Relaxed point defects in MgPt6Al8 (R-3)

Each is one defect in a periodic cell, named by the atoms that it adds and removes. Nearby atoms may have rearranged, and its site needn't be the most stable one. Unless it was free, the lattice is the bulk crystal's, which may come from another functional.

One Mg vacancy (Al32Mg3Pt24), relaxed in r2SCAN:
59
Lattice="0 8.4775 5.1941 7.3417 -4.2388 5.1941 7.3417 4.2388 -5.1941" pbc="T T T"
Al 8.551 2.111 -1.827
Al 4.894 4.256 -1.827
Al 8.58 6.35 -1.827
Pt 6.09 2.161 -0.874
Pt 9.767 4.194 -0.874
Pt 6.168 6.361 -0.874
Mg 7.342 0 0
Al 3.655 2.106 0.006
Al 11.032 2.112 0.006
Al 7.342 4.239 0.028
Mg 3.671 6.358 0
Al 7.338 8.498 0.006
Pt 4.842 -0.006 0.895
Pt 12.248 0.003 0.867
Pt 1.22 2.108 0.867
Pt 8.603 2.155 0.878
Pt 4.906 4.188 0.878
Pt 12.267 4.196 0.895
Pt 8.516 6.373 0.878
Pt 4.916 8.526 0.895
Pt 8.557 10.606 0.867
Al 2.38 -0.003 1.817
Al 9.812 -0.016 1.806
Al 6.125 2.095 1.829
Al 13.496 2.063 1.817
Al 2.422 4.226 1.806
Al 9.806 4.257 1.829
Al 6.094 6.364 1.829
Al 9.791 8.506 1.806
Al 6.149 10.656 1.817
Al 8.535 -2.179 3.377
Al 4.893 -0.028 3.388
Al 8.59 2.114 3.365
Al 4.877 4.221 3.365
Al 12.261 4.251 3.388
Al 1.188 6.414 3.377
Al 8.558 6.382 3.365
Al 4.871 8.493 3.388
Al 12.303 8.481 3.377
Pt 6.127 -2.128 4.327
Pt 9.768 -0.048 4.299
Pt 6.168 2.105 4.316
Pt 2.416 4.281 4.299
Pt 9.777 4.289 4.316
Pt 6.081 6.323 4.316
Pt 13.463 6.37 4.327
Pt 2.435 8.475 4.327
Pt 9.841 8.483 4.299
Al 7.345 -0.02 5.188
Mg 3.671 2.119 5.194
Al 7.342 4.239 5.166
Al 3.651 6.365 5.188
Al 11.029 6.371 5.188
Pt 8.515 2.116 6.068
Pt 4.917 4.284 6.068
Pt 8.593 6.316 6.068
Al 6.103 2.127 7.021
Al 9.789 4.222 7.021
Al 6.133 6.367 7.021

One Pt vacancy (Al32Mg4Pt23), relaxed in r2SCAN:
59
Lattice="0 8.4775 5.1941 7.3417 -4.2388 5.1941 7.3417 4.2388 -5.1941" pbc="T T T"
Al 8.553 2.102 -1.83
Al 4.88 4.263 -1.832
Al 8.59 6.347 -1.83
Pt 6.093 2.165 -0.876
Pt 9.78 4.179 -0.878
Pt 6.175 6.351 -0.894
Al 3.696 2.106 0.028
Al 7.346 4.246 -0.018
Mg 11.011 6.369 0.044
Al 7.335 8.477 -0.023
Al 11.042 2.109 0.099
Pt 12.28 4.157 0.814
Pt 4.856 -0.034 0.921
Pt 12.18 0.006 0.853
Pt 1.256 2.167 0.858
Pt 8.586 2.165 0.874
Pt 4.918 4.189 0.881
Pt 8.51 6.367 0.876
Pt 4.925 8.522 0.874
Pt 8.56 10.574 0.861
Al 2.385 -0.014 1.818
Al 9.76 0.023 1.818
Al 6.147 2.111 1.826
Al 13.48 2.093 1.786
Al 2.475 4.271 1.829
Al 9.777 4.262 1.825
Al 6.091 6.354 1.818
Al 9.753 8.483 1.815
Al 6.128 10.627 1.82
Al 12.239 4.21 3.347
Al 8.735 -2.138 3.367
Al 4.817 0.115 3.38
Al 8.585 2.117 3.371
Al 4.899 4.204 3.383
Al 1.211 6.376 3.37
Al 8.548 6.386 3.374
Al 12.151 8.328 3.359
Al 4.913 8.477 3.377
Pt 9.754 -0.042 4.311
Pt 6.175 2.087 4.322
Pt 2.427 4.281 4.318
Pt 9.765 4.291 4.317
Pt 6.09 6.307 4.308
Pt 13.433 6.33 4.308
Pt 2.487 8.475 4.33
Pt 9.831 8.489 4.314
Mg 7.272 -4.124 5.106
Mg 11.025 2.12 5.169
Al 7.337 4.223 5.161
Al 10.996 6.346 5.219
Al 3.662 6.353 5.178
Mg 7.337 8.474 5.182
Al 7.34 -0.04 5.298
Pt 8.531 2.119 6.069
Pt 4.922 4.298 6.104
Pt 8.569 6.299 6.102
Al 6.13 2.103 7.008
Al 9.822 4.19 7.018
Al 6.139 6.36 6.994

One Al vacancy (Al31Mg4Pt24), relaxed in r2SCAN:
59
Lattice="0 8.4775 5.1941 7.3417 -4.2388 5.1941 7.3417 4.2388 -5.1941" pbc="T T T"
Al 8.538 2.131 -1.811
Al 4.919 4.257 -1.811
Al 8.569 6.328 -1.811
Pt 6.114 2.184 -0.878
Pt 9.735 4.203 -0.878
Pt 6.176 6.329 -0.878
Mg 7.341 0.013 0.007
Al 3.688 2.132 -0.013
Al 10.993 2.128 -0.013
Mg 3.683 6.353 0.007
Mg 11.002 6.351 0.007
Al 7.344 8.457 -0.013
Pt 4.832 -0.006 0.9
Pt 12.178 0.006 0.874
Pt 1.258 2.167 0.874
Pt 8.576 2.181 0.879
Pt 4.942 4.199 0.879
Pt 12.273 4.187 0.9
Pt 8.507 6.337 0.879
Pt 4.92 8.535 0.9
Pt 8.589 10.543 0.874
Al 2.406 -0.003 1.828
Al 9.76 0.041 1.809
Al 6.15 2.134 1.81
Al 13.483 2.085 1.828
Al 2.497 4.244 1.809
Al 9.761 4.259 1.81
Al 6.115 6.323 1.81
Al 9.768 8.432 1.809
Al 6.137 10.634 1.828
Al 8.558 -2.136 3.365
Al 4.842 0.026 3.386
Al 8.582 2.139 3.367
Al 4.903 4.215 3.367
Al 12.24 4.18 3.386
Al 1.213 6.373 3.365
Al 8.54 6.363 3.367
Al 4.943 8.51 3.386
Al 12.254 8.48 3.365
Pt 6.086 -2.066 4.319
Pt 9.745 -0.038 4.296
Pt 6.165 2.112 4.318
Pt 2.436 4.296 4.296
Pt 9.772 4.283 4.318
Pt 6.089 6.321 4.318
Pt 13.429 6.304 4.319
Pt 2.51 8.478 4.319
Pt 9.844 8.458 4.296
Al 7.341 -0.001 5.199
Al 7.342 4.239 5.218
Al 3.671 6.359 5.199
Al 11.014 6.358 5.199
Pt 8.517 2.116 6.07
Pt 4.915 4.282 6.07
Pt 8.593 6.319 6.07
Al 6.092 2.112 7.023
Al 9.808 4.22 7.023
Al 6.125 6.384 7.023
Mg 7.342 4.239 10.365
